Relaxed structures: Al0.1875Ga0.8125As/In0.125Ga0.875As0.75P0.25 on GaAs(001)

Each layer is strained to the substrate's lattice, and an alloy is one quasirandom cell.

A superlattice of the two layers (Al4As43Ga40In4P5), relaxed in r2SCAN:
96
Lattice="7.9917 0 0 0 7.9917 0 0 0 33.9241" pbc="T T T"
Ga 4.015 4.059 0.712
Ga 4.014 7.925 0.71
Al 7.972 7.963 0.74
Ga 7.969 4.02 0.778
As 2.013 4.006 2.127
As 2.004 7.978 2.113
As 5.975 4.027 2.172
As 5.987 7.955 2.155
Ga 2.012 1.994 3.524
Ga 5.98 1.993 3.532
Ga 2.001 5.995 3.547
Ga 5.99 5.995 3.596
As 0.002 1.996 4.935
As 3.994 1.996 4.955
As 0.012 5.993 4.974
As 3.984 5.994 4.977
Al 0.003 0.008 6.36
Ga 3.992 0.003 6.371
Al 0.003 3.987 6.36
Ga 3.992 3.991 6.371
As 1.997 0.003 7.773
As 5.994 0.002 7.769
As 1.996 3.991 7.777
As 5.995 3.993 7.772
Ga 2.004 1.996 9.184
Ga 5.987 1.996 9.184
Ga 2.004 5.995 9.183
Ga 5.988 5.995 9.183
As 0.003 1.985 10.579
As 3.993 1.996 10.6
As 0.001 6.006 10.584
As 3.994 5.995 10.605
Al 0.004 0.004 12.006
Ga 3.992 0.005 12.019
Ga 0.004 3.992 11.957
Ga 3.991 3.991 12.012
As 1.991 0.005 13.434
As 6 0.015 13.414
As 1.969 3.992 13.397
As 6.02 3.984 13.374
Ga 1.97 2.015 14.839
Ga 6.02 2.019 14.826
Ga 1.975 5.978 14.821
Ga 6.01 5.977 14.77
As 4.019 5.908 16.143
As 4.001 2.094 16.186
As 7.959 5.996 16.233
As 7.984 1.997 16.302
Ga 4.021 4.021 17.66
Ga 7.97 4.031 17.684
In 4.031 7.979 17.67
Ga 7.957 7.957 17.696
As 2.009 4.106 19.034
As 5.987 4.01 19.136
As 1.914 7.88 19.118
As 6.076 7.986 19.247
In 1.981 2.017 20.541
Ga 6.014 2.033 20.591
Ga 2.028 5.974 20.599
Ga 5.967 5.966 20.627
As 4.072 2.007 22.041
As 0.013 5.969 22.008
P 3.986 5.982 21.969
As 7.92 2.017 22.09
Ga 4.006 7.933 23.348
Ga 3.968 4.052 23.384
Ga 7.982 7.971 23.425
Ga 0.041 4.013 23.458
P 2.015 4.004 24.765
As 5.987 4.016 24.778
As 2.024 7.985 24.789
As 5.967 7.973 24.808
Ga 2.041 2.061 26.144
Ga 5.957 2.02 26.18
Ga 2.03 5.933 26.151
Ga 5.956 5.975 26.191
P 3.991 2.1 27.491
P 3.995 5.897 27.475
As 7.985 5.986 27.547
As 0.011 2.005 27.572
Ga 4.014 4.011 28.885
In 4.003 7.985 28.889
Ga 7.978 4.017 28.981
Ga 7.986 7.968 28.973
As 2.028 4.091 30.305
As 5.967 4.003 30.385
As 1.93 7.889 30.405
As 6.06 7.988 30.463
In 1.988 2.023 31.836
Ga 5.997 2.019 31.828
Ga 2.041 5.963 31.862
Ga 5.954 5.976 31.854
P 4 5.989 33.229
As 7.99 5.97 33.24
As 4.089 1.998 33.321
As 7.891 2.014 33.343
